Relaxed surfaces of MgB2O4 (P21/c)

Miller indices refer to the conventional cell with roughly a = 7.1 Å, b = 7.4 Å, c = 8.6 Å, beta = 94.7°. A slab's termination, or an adsorbate's site, needn't be the most stable one. Unless it was free, the lattice is the bulk crystal's, which may come from another functional.

A (010) slab (32 B, 16 Mg and 64 O atoms), relaxed in r2SCAN:
112
Lattice="7.0237 0 0 0.7642 8.5794 0 0 0 28.9966" pbc="T T F"
O 3.046 6.816 7.268
O 0.648 6.82 7.38
O 2.484 1.91 7.642
O 5.777 4.595 7.635
O 5.609 0.275 7.71
B 1.94 7.263 7.766
B 6.634 7.581 7.927
B 2.498 3.119 8.126
B 5 3.657 8.114
O 3.622 3.955 8.068
Mg 4.164 5.879 8.475
Mg 3.908 1.013 8.58
Mg 7.204 5.22 8.811
O 1.461 3.658 8.935
O 5.379 2.592 8.954
O 5.983 6.865 8.955
O 1.843 8.076 8.951
Mg 6.886 1.098 9.114
O 4.111 7.99 9.622
B 2.762 7.625 10.034
O 2.766 6.147 10.182
B 5.419 7.596 10.152
B 1.523 3.06 10.301
O 5.77 4.54 10.336
O 5.424 0.254 10.402
O 2.397 1.906 10.38
B 5.819 3.117 10.403
O 7.174 2.57 10.621
O 0.55 6.007 10.889
B 1.913 5.511 11.201
O 1.971 4.053 11.3
B 6.233 5.525 11.338
O 5.359 6.714 11.295
O 2.388 8.333 11.268
O 4.98 2.473 11.361
B 2.334 1.034 11.532
B 5.019 1.008 11.609
O 3.678 0.656 12.059
Mg 0.874 7.581 12.471
O 2.228 6.049 12.571
O 5.962 0.646 12.684
O 1.738 1.752 12.677
Mg 3.559 3.018 12.664
O 6.351 4.942 12.67
Mg 3.951 7.386 12.719
Mg 0.484 3.312 12.813
O 4.075 4.866 13.293
B 2.73 5.296 13.735
B 5.397 5.273 13.737
B 1.542 1.188 14.05
B 5.859 1.211 14.02
O 1.979 4.045 14.024
O 5.319 6.722 14.034
O 2.49 8.328 13.983
O 5.029 2.422 14.08
O 0.196 1.599 14.493
O 7.592 6.98 14.503
O 2.759 6.158 14.917
B 6.246 7.391 14.947
O 5.298 0.251 15.013
O 2.469 1.857 14.963
O 5.809 4.534 14.972
B 1.929 7.369 14.977
B 2.391 3.306 15.26
B 5.058 3.283 15.262
O 3.713 3.714 15.703
Mg 7.304 5.267 16.184
Mg 3.837 1.194 16.277
O 1.437 3.637 16.327
Mg 4.229 5.561 16.332
O 6.05 6.827 16.32
O 1.826 7.934 16.312
O 5.56 2.531 16.425
Mg 6.914 0.998 16.525
O 4.11 7.923 16.937
B 2.769 7.572 17.388
B 5.454 7.545 17.464
O 2.808 6.106 17.636
O 5.4 0.247 17.728
O 2.429 1.866 17.702
B 1.555 3.054 17.659
O 5.817 4.526 17.697
B 5.875 3.069 17.795
O 7.238 2.573 18.108
O 0.614 6.009 18.375
B 1.969 5.463 18.594
O 5.391 6.674 18.617
O 2.364 8.326 18.594
O 2.018 4.04 18.66
B 6.265 5.519 18.696
B 2.369 0.984 18.845
O 5.022 2.432 18.815
B 5.026 0.954 18.962
O 3.677 0.589 19.374
Mg 0.902 7.481 19.883
O 5.945 0.504 20.045
O 1.805 1.714 20.041
O 2.409 5.988 20.043
O 6.327 4.921 20.061
Mg 0.584 3.359 20.186
Mg 3.88 7.567 20.417
Mg 3.624 2.701 20.522
O 4.166 4.625 20.929
B 2.788 4.923 20.882
B 5.29 5.46 20.87
B 1.154 0.998 21.07
B 5.848 1.316 21.231
O 2.179 8.304 21.286
O 2.011 3.985 21.362
O 5.304 6.67 21.355
O 7.14 1.759 21.617
O 4.742 1.763 21.728

A (012) slab (48 B, 24 Mg and 96 O atoms), relaxed in r2SCAN:
168
Lattice="7.0237 0 0 0.7642 17.0619 0 0 0 25.5991" pbc="T T F"
O 5.97 0.845 7.459
O 3.663 1.447 7.474
O 6.395 13.785 7.635
O 7.32 7.13 7.705
O 2.71 7.318 7.676
O 5.193 9.33 7.748
B 5.014 1.637 7.838
O 6.071 5.022 7.84
O 1.97 11.974 7.783
O 4.054 14.252 7.797
O 2.473 3.534 7.872
O 2.631 16.249 7.883
B 2.715 2.247 8.142
B 6.265 6.307 8.131
B 1.623 6.753 8.102
B 5.433 14.539 8.067
B 5.792 10.409 8.175
O 7.229 10.352 8.186
B 1.529 10.817 8.231
B 2.924 15.002 8.16
Mg 4.186 4.44 8.557
Mg 0.66 4.062 8.691
Mg 0.882 16.975 8.698
Mg 3.732 8.507 8.759
Mg 0.621 13.048 8.843
O 5.058 2.64 8.882
O 5.206 11.342 9.04
O 5.632 15.573 9.028
Mg 3.42 0.039 9.099
O 1.585 5.771 9.103
O 5.481 6.934 9.13
O 2.333 10.052 9.099
Mg 3.586 12.608 9.065
O 2.154 14.305 9.141
O 2.131 1.549 9.186
Mg 6.849 8.54 9.218
O 6.936 1.622 9.785
B 5.591 2.044 10.166
B 1.2 1.997 10.296
O 4.61 5.046 10.38
B 5.514 6.173 10.444
B 2.314 10.706 10.446
O 1.638 12.003 10.371
O 5.09 13.634 10.429
B 5.089 15.087 10.369
O 3.715 15.649 10.407
O 4.784 0.841 10.482
O 1.253 3.426 10.462
B 1.153 6.186 10.502
O 1.116 7.663 10.537
O 5.472 9.365 10.475
B 5.072 10.789 10.477
B 2.403 15.027 10.469
O 1.447 16.114 10.605
O 6.839 5.677 10.775
O 3.369 8.313 10.799
O 3.69 11.025 10.905
O 5.612 2.975 11.277
O 2.047 5.539 11.433
B 2.042 8.412 11.403
B 4.693 8.48 11.411
O 1.641 9.845 11.421
O 5.952 11.524 11.35
O 1.495 1.25 11.496
B 4.615 4.039 11.495
B 1.99 4.08 11.54
O 5.181 7.114 11.514
B 5.875 12.974 11.501
O 7.233 13.535 11.491
O 2.47 14.011 11.499
O 5.716 15.704 11.504
O 3.307 3.449 11.582
B 1.516 12.906 11.577
B 5.08 0.11 11.714
B 1.556 17.026 11.757
O 6.447 0.299 12.258
Mg 3.418 6.426 12.705
O 4.725 9.125 12.729
Mg 7.078 10.475 12.674
Mg 3.819 14.899 12.697
O 4.161 0.509 12.813
Mg 6.791 2.312 12.779
O 1.303 3.68 12.841
O 4.957 4.753 12.758
Mg 6.492 6.121 12.82
O 2.098 7.924 12.786
O 1.751 12.122 12.787
O 5.273 13.374 12.812
Mg 2.841 2.008 12.894
Mg 3.204 10.596 12.902
Mg 6.97 15.021 12.925
O 2.299 16.371 12.87
O 6.837 8.134 13.341
B 5.468 8.47 13.842
B 1.179 8.324 13.885
O 2.952 4.985 14.017
B 5.508 12.59 14.022
O 1.079 1.32 14.085
B 1.645 4.395 14.105
B 4.269 4.353 14.059
O 4.764 7.184 14.103
O 1.308 9.791 14.095
O 4.554 11.484 14.1
O 6.815 11.96 14.108
B 1.149 12.522 14.098
B 4.218 0.021 14.196
O 4.212 2.895 14.166
O 1.072 13.972 14.249
O 5.383 15.651 14.178
B 2.331 17.015 14.188
O 0.647 5.458 14.322
O 3.334 14.47 14.695
O 2.89 0.121 14.8
O 6.444 2.757 14.824
O 5.577 9.381 14.994
O 5.144 0.77 15.062
B 5.106 2.248 15.097
O 5.006 5.007 15.137
O 1.476 7.593 15.118
B 4.621 10.468 15.13
B 1.952 14.707 15.122
O 1.552 16.13 15.124
B 0.746 2.26 15.155
O 1.65 3.388 15.219
O 3.309 9.847 15.192
B 1.935 10.408 15.23
O 1.934 11.861 15.17
O 5.386 13.493 15.228
B 4.71 14.79 15.153
B 5.059 6.437 15.303
B 0.668 6.389 15.433
O 6.347 6.812 15.814
O 4.129 6.884 16.413
Mg 7.199 16.956 16.381
O 0.778 1.5 16.469
O 4.674 2.663 16.496
Mg 2.839 8.394 16.5
O 4.87 11.191 16.458
Mg 3.438 12.887 16.534
O 4.69 15.444 16.5
O 1.392 9.922 16.572
O 1.817 14.154 16.56
O 1.202 5.794 16.717
Mg 6.402 12.448 16.756
Mg 3.291 16.989 16.84
Mg 5.599 4.371 16.908
Mg 6.141 8.52 16.901
Mg 2.074 3.993 17.042
B 4.1 10.493 17.439
B 5.495 14.679 17.368
B 1.232 15.087 17.424
O 6.818 15.144 17.413
B 4.637 1.68 17.497
B 7.019 2.127 17.468
B 3.545 6.187 17.457
B 1.591 10.956 17.532
O 3.786 4.899 17.727
O 4.392 9.246 17.716
O 0.188 3.412 17.759
B 1.245 6.796 17.761
O 2.97 11.244 17.802
O 5.053 13.521 17.816
O 3.55 1.116 17.923
O 5.964 1.304 17.894
O 1.831 16.166 17.851
O 0.629 11.711 17.964
O 2.596 6.987 18.125
O 7.313 7.589 18.14

A (110) slab (48 B, 24 Mg and 96 O atoms), relaxed in r2SCAN:
168
Lattice="8.6134 0 0 -0.6232 10.1646 0 0 0 29.7756" pbc="T T F"
O 1.636 7.452 7.268
O 6.645 4.619 7.419
O 1.017 2.57 7.46
B 0.662 1.35 7.926
Mg 7.717 3.147 7.883
O 3.823 6.44 8.042
O 7.889 1.184 8.086
B 2.612 7.25 8.116
B 6.805 5.615 8.246
O 6.875 8.92 8.163
O 3.614 1.47 8.317
Mg 0.155 8.305 8.268
O 5.696 0.242 8.407
O 1.477 0.354 8.439
O 8.084 6.263 8.444
Mg 4.972 8.291 8.499
Mg 2.392 3.61 8.566
B 7.194 0.016 8.697
B 4.912 1.315 8.743
B 0.405 5.434 9.003
O 5.877 6.128 9.149
O 2.926 8.289 9.063
B 2.589 0.946 9.218
O 1.696 5.662 9.214
B 4.415 5.766 9.207
O 4.184 4.296 9.303
O -0.058 4.159 9.419
O 5.412 2.196 9.671
O 1.945 2.121 9.929
O 7.458 0.052 10.208
B 2.278 8.79 10.237
O 3.127 0.089 10.266
B 4.815 3.417 10.305
O 0.844 8.401 10.272
O 4.031 6.308 10.535
O 5.136 8.503 10.484
B 0.184 4.067 10.888
Mg 0.358 1.016 11.146
O 5.902 4.005 11.097
B 6.312 9.148 11.055
B 2.36 2.758 11.204
O 1.621 4.019 11.245
Mg 2.181 5.974 11.237
Mg 6.352 6.052 11.201
B 4.26 7.611 11.237
O 3.802 2.899 11.338
Mg 4.647 0.81 11.392
O 8.1 2.892 11.38
O 8.27 5.308 11.437
O 7.283 8.056 11.363
O 2.952 8.234 11.478
B 0.093 8.29 11.539
B 6.754 3.152 11.94
O 1.813 1.882 12.258
O 6.091 1.893 12.284
O 0.366 9.541 12.312
O 0.661 7.172 12.36
O 5.833 9.706 12.366
O 4.933 7.185 12.476
B -0.05 5.95 12.751
B 6.705 0.787 13.101
O 3.816 0.909 13.234
O 8.125 1.032 13.298
O 7.019 3.755 13.281
O 2.939 6.109 13.253
Mg 4.625 3.104 13.436
O 7.239 6.188 13.382
Mg 2.065 8.277 13.352
B 2.484 1.51 13.487
Mg 0.298 3.045 13.491
B 4.354 6.295 13.532
O 5.1 5.046 13.555
O 0.787 5.127 13.624
Mg 6.384 8.063 13.576
B -0.126 10.115 13.619
B 6.534 4.976 13.901
O 2.74 2.828 14.131
O 1.647 0.603 14.266
O 5.953 0.672 14.35
B 1.949 5.722 14.304
B 4.512 0.335 14.411
O 7.935 9.036 14.424
O 3.614 9.055 14.44
O 4.639 6.927 14.836
O 1.481 6.984 14.939
O 2.507 4.856 15.335
O 0.79 3.074 15.426
B 2.231 3.411 15.365
O 6.799 4.875 15.351
O 5.097 3.143 15.509
B 4.172 8.189 15.472
O 4.004 0.919 15.644
B -0.414 8.935 15.875
B 6.247 3.797 16.156
Mg -0.263 5.848 16.2
B 1.766 7.616 16.244
O 5.334 8.784 16.151
O 1.021 8.865 16.221
Mg 2.119 0.642 16.34
Mg 6.446 0.702 16.284
B 4.26 2.237 16.288
Mg 4.055 5.634 16.423
O 7.495 7.724 16.393
O 7.232 2.715 16.477
O 2.928 2.837 16.542
O 3.181 7.802 16.522
O 7.715 10.156 16.495
B 0.039 2.959 16.674
B 6.17 7.961 17.024
O 1.187 6.726 17.299
O 0.287 4.205 17.409
O 5.459 6.739 17.415
O 0.653 1.854 17.492
O 4.931 1.864 17.517
O 5.755 4.371 17.463
B -0.01 0.594 17.836
B 6.028 5.621 18.237
O 3.169 5.677 18.298
O 6.464 8.603 18.339
O 2.942 0.847 18.438
O 7.258 0.855 18.395
Mg 2.097 2.937 18.384
O 7.451 5.855 18.413
B 1.86 6.3 18.539
Mg 3.94 7.938 18.539
O 4.499 9.892 18.531
B 4.384 0.988 18.572
Mg 6.386 2.731 18.629
Mg -0.231 7.859 18.574
B -0.191 4.763 18.721
O 0.219 9.906 18.679
B 5.937 9.844 18.888
O 2.089 7.603 19.24
O 0.984 5.408 19.292
B 1.929 0.33 19.471
O 3.617 3.657 19.51
B 3.842 5.121 19.538
O 5.277 5.51 19.504
O 7.899 3.695 19.568
O 4.799 1.626 19.847
O 1.332 1.551 20.105
O 6.179 9.752 20.357
O 1.937 9.615 20.472
B 4.155 2.801 20.557
O 0.244 7.784 20.627
B 1.706 8.146 20.568
O 4.425 8.249 20.562
O 3.195 5.622 20.713
B 5.715 8.478 20.773
B 1.832 2.431 21.033
B 8.164 3.731 21.079
Mg 4.352 0.136 21.21
O 5.266 3.393 21.337
Mg 1.149 5.62 21.277
O 6.65 7.648 21.331
O 1.048 3.504 21.369
O 3.129 2.276 21.458
Mg 5.965 5.606 21.508
B 7.929 8.296 21.53
O 7.859 4.992 21.612
O 7.468 2.562 21.689
B 3.509 6.661 21.659
O 2.297 7.471 21.733
B 6.081 2.397 21.85
Mg 7.64 0.6 21.892
O 5.727 1.176 22.315
O -0.525 9.293 22.357
O 4.485 6.46 22.507
